Relaxed structures: RaPbSe2

In RaPbSe2, every Pb atom was replaced by Ca or Ba. Each began in the structure of RaPbSe2, and the atoms and the lattice relaxed within its symmetry.

RaPbSe2 (R-3m), relaxed in r2SCAN (our DFT code):
{"group": "R-3m", "cell": {"a": 4.615, "c": 22.488}, "sites": [["Pb", "3b", 0, 0, 0.5], ["Ra", "3a", 0, 0, 0], ["Se", "6c", 0, 0, 0.2429]]}

RaPbSe2 (R-3m), relaxed in vdW-DF-cx (VASP):
{"group": "R-3m", "cell": {"a": 4.564, "c": 22.25}, "sites": [["Pb", "3b", 0, 0, 0.5], ["Ra", "3a", 0, 0, 0], ["Se", "6c", 0, 0, 0.2432]]}

RaPbSe2 (R-3m), relaxed in rSCAN (VASP):
{"group": "R-3m", "cell": {"a": 4.615, "c": 22.485}, "sites": [["Pb", "3b", 0, 0, 0.5], ["Ra", "3a", 0, 0, 0], ["Se", "6c", 0, 0, 0.243]]}

RaPbSe2 (R-3m), relaxed in HISS (our DFT code):
{"group": "R-3m", "cell": {"a": 4.586, "c": 22.477}, "sites": [["Pb", "3b", 0, 0, 0.5], ["Ra", "3a", 0, 0, 0], ["Se", "6c", 0, 0, 0.2428]]}

RaCaSe2 (R-3m), relaxed in r2SCAN (our DFT code):
{"group": "R-3m", "cell": {"a": 4.502, "c": 22.331}, "sites": [["Ca", "3b", 0, 0, 0.5], ["Ra", "3a", 0, 0, 0], ["Se", "6c", 0, 0, 0.2388]]}

RaCaSe2 (R-3m), relaxed in vdW-DF-cx (VASP):
{"group": "R-3m", "cell": {"a": 4.455, "c": 22.116}, "sites": [["Ca", "3b", 0, 0, 0.5], ["Ra", "3a", 0, 0, 0], ["Se", "6c", 0, 0, 0.2388]]}

RaCaSe2 (R-3m), relaxed in rSCAN (VASP):
{"group": "R-3m", "cell": {"a": 4.504, "c": 22.32}, "sites": [["Ca", "3b", 0, 0, 0.5], ["Ra", "3a", 0, 0, 0], ["Se", "6c", 0, 0, 0.2389]]}

RaCaSe2 (R-3m), relaxed in HISS (our DFT code):
{"group": "R-3m", "cell": {"a": 4.496, "c": 22.253}, "sites": [["Ca", "3b", 0, 0, 0.5], ["Ra", "3a", 0, 0, 0], ["Se", "6c", 0, 0, 0.2394]]}

RaBaSe2 (R-3m), relaxed in r2SCAN (our DFT code):
{"group": "R-3m", "cell": {"a": 4.769, "c": 23.389}, "sites": [["Ba", "3b", 0, 0, 0.5], ["Ra", "3a", 0, 0, 0], ["Se", "6c", 0, 0, 0.2475]]}

RaBaSe2 (R-3m), relaxed in vdW-DF-cx (VASP):
{"group": "R-3m", "cell": {"a": 4.709, "c": 23.097}, "sites": [["Ba", "3b", 0, 0, 0.5], ["Ra", "3a", 0, 0, 0], ["Se", "6c", 0, 0, 0.2474]]}

RaBaSe2 (R-3m), relaxed in rSCAN (VASP):
{"group": "R-3m", "cell": {"a": 4.765, "c": 23.368}, "sites": [["Ba", "3b", 0, 0, 0.5], ["Ra", "3a", 0, 0, 0], ["Se", "6c", 0, 0, 0.2475]]}

RaBaSe2 (R-3m), relaxed in HISS (our DFT code):
{"group": "R-3m", "cell": {"a": 4.749, "c": 23.29}, "sites": [["Ba", "3b", 0, 0, 0.5], ["Ra", "3a", 0, 0, 0], ["Se", "6c", 0, 0, 0.2477]]}

RaCaSe2 (R-3m), held on the lattice of RaPbSe2, relaxed in r2SCAN (our DFT code):
{"group": "R-3m", "cell": {"a": 4.616, "c": 22.492}, "sites": [["Ca", "3b", 0, 0, 0.5], ["Ra", "3a", 0, 0, 0], ["Se", "6c", 0, 0, 0.2392]]}

RaCaSe2 (R-3m), held on the lattice of RaPbSe2, relaxed in PBEsol (our DFT code):
{"group": "R-3m", "cell": {"a": 4.549, "c": 22.22}, "sites": [["Ca", "3b", 0, 0, 0.5], ["Ra", "3a", 0, 0, 0], ["Se", "6c", 0, 0, 0.2392]]}

RaCaSe2 (R-3m), held on the lattice of RaPbSe2, relaxed in vdW-DF-cx (VASP):
{"group": "R-3m", "cell": {"a": 4.564, "c": 22.25}, "sites": [["Ca", "3b", 0, 0, 0.5], ["Ra", "3a", 0, 0, 0], ["Se", "6c", 0, 0, 0.2393]]}

RaCaSe2 (R-3m), held on the lattice of RaPbSe2, relaxed in rSCAN (VASP):
{"group": "R-3m", "cell": {"a": 4.614, "c": 22.491}, "sites": [["Ca", "3b", 0, 0, 0.5], ["Ra", "3a", 0, 0, 0], ["Se", "6c", 0, 0, 0.2393]]}

RaCaSe2 (R-3m), held on the lattice of RaPbSe2, relaxed in HSE06 (our DFT code):
{"group": "R-3m", "cell": {"a": 4.601, "c": 22.5}, "sites": [["Ca", "3b", 0, 0, 0.5], ["Ra", "3a", 0, 0, 0], ["Se", "6c", 0, 0, 0.2396]]}

RaCaSe2 (R-3m), held on the lattice of RaPbSe2, relaxed in HISS (our DFT code):
{"group": "R-3m", "cell": {"a": 4.586, "c": 22.468}, "sites": [["Ca", "3b", 0, 0, 0.5], ["Ra", "3a", 0, 0, 0], ["Se", "6c", 0, 0, 0.2398]]}
